Relaxed point defects in Ca4Sn2O (I41/amd)

Each is one defect in a periodic cell, named by the atoms that it adds and removes. Nearby atoms may have rearranged, and its site needn't be the most stable one. Unless it was free, the lattice is the bulk crystal's, which may come from another functional.

One Ca vacancy (Ca31O8Sn16), relaxed in r2SCAN+rVV10:
55
Lattice="0 -9.4963 0 -9.4963 4.7482 0 2.3741 7.1222 -14.8604" pbc="T T T"
Sn -4.725 3.508 -13.716
Sn -0.073 -1.256 -13.608
Ca -2.357 1.165 -13.6
Ca -2.346 5.889 -13.582
Ca -7.206 5.751 -13.467
Sn -4.815 8.172 -13.538
Ca -7.187 10.809 -13.463
Sn 0.011 3.496 -13.436
Ca -2.573 -1.239 -11.269
O -2.436 1.141 -11.169
Ca -2.261 3.517 -11.223
Ca -7.167 8.261 -11.228
O -7.158 1.056 -11.082
Ca -4.867 1.336 -11.08
Ca -4.878 5.684 -11.085
O -2.428 5.875 -11.149
O -7.176 5.967 -11.067
Ca 0.039 0.924 -11.049
Ca 0.043 6.09 -11.039
Sn -4.836 -1.214 -8.924
Ca -2.429 1.085 -8.744
Ca -7.138 1.177 -8.726
Sn -0.11 3.535 -8.737
Ca -7.146 5.885 -8.724
Ca -2.426 5.981 -8.746
Sn -0.184 -1.21 -8.59
Sn -4.634 3.541 -8.488
Sn -2.384 3.581 -6.309
Ca 0.066 -3.539 -6.183
Ca -4.753 -3.398 -6.199
Ca -4.77 1.085 -6.187
Ca 0.064 1.22 -6.18
Sn -2.231 -1.165 -6.113
Sn -7.13 -1.146 -5.957
Sn -7.007 3.591 -6.025
Ca -7.079 -3.5 -3.764
Ca -2.321 -3.499 -3.795
Ca -2.342 1.226 -3.811
O -4.675 -3.491 -3.727
O 0.03 -3.519 -3.697
Ca -7.1 1.236 -3.739
O -4.711 1.219 -3.721
O 0.025 1.247 -3.731
Ca -4.695 3.61 -3.679
Ca 0.033 -5.886 -3.607
Ca -4.712 -1.141 -3.599
Ca 0.048 -1.144 -3.625
Sn -2.354 -5.906 -1.413
Ca -0.035 -8.277 -1.267
Sn -2.353 -1.098 -1.337
Sn -7.092 3.673 -1.322
Ca -4.622 -3.552 -1.243
Sn -7.102 -1.158 -1.243
Ca -4.711 1.234 -1.242
Ca -0.048 -3.531 -1.124
